Relaxed structures: MgTcF6

In MgTcF6 at 10 GPa, every Tc atom was replaced by Mn, Sn or Re. Each began in the structure of MgTcF6, and the atoms and the lattice relaxed at 10 GPa within its symmetry.

MgMnF6 (R-3), at 10 GPa, spin-polarized, relaxed in r2SCAN (VASP):
{"group": "R-3", "cell": {"a": 4.578, "c": 13.0}, "sites": [["F", "18f", 0.0035, 0.3204, 0.4197], ["Mg", "3a", 0, 0, 0], ["Mn", "3b", 0, 0, 0.5]]}

MgMnF6 (R-3), at 10 GPa, spin-polarized, relaxed in PBEsol (VASP):
{"group": "R-3", "cell": {"a": 4.585, "c": 12.997}, "sites": [["F", "18f", 0.0054, 0.3209, 0.4198], ["Mg", "3a", 0, 0, 0], ["Mn", "3b", 0, 0, 0.5]]}

MgSnF6 (R-3), at 10 GPa, relaxed in r2SCAN (VASP):
{"group": "R-3", "cell": {"a": 4.698, "c": 13.655}, "sites": [["F", "18f", 0.0003, 0.6616, 0.4162], ["Mg", "3a", 0, 0, 0], ["Sn", "3b", 0, 0, 0.5]]}

MgSnF6 (R-3), at 10 GPa, relaxed in PBEsol (VASP):
{"group": "R-3", "cell": {"a": 4.707, "c": 13.687}, "sites": [["F", "18f", 0.0021, 0.3398, 0.4162], ["Mg", "3a", 0, 0, 0], ["Sn", "3b", 0, 0, 0.5]]}

MgReF6 (R-3), at 10 GPa, spin-polarized, relaxed in r2SCAN (VASP):
{"group": "R-3", "cell": {"a": 4.689, "c": 13.592}, "sites": [["F", "18f", 0.0023, 0.6633, 0.416], ["Mg", "3a", 0, 0, 0], ["Re", "3b", 0, 0, 0.5]]}

MgReF6 (R-3), at 10 GPa, spin-polarized, relaxed in PBEsol (VASP):
{"group": "R-3", "cell": {"a": 4.694, "c": 13.601}, "sites": [["F", "18f", 0.0017, 0.6719, 0.7495], ["Mg", "3a", 0, 0, 0], ["Re", "3b", 0, 0, 0.5]]}
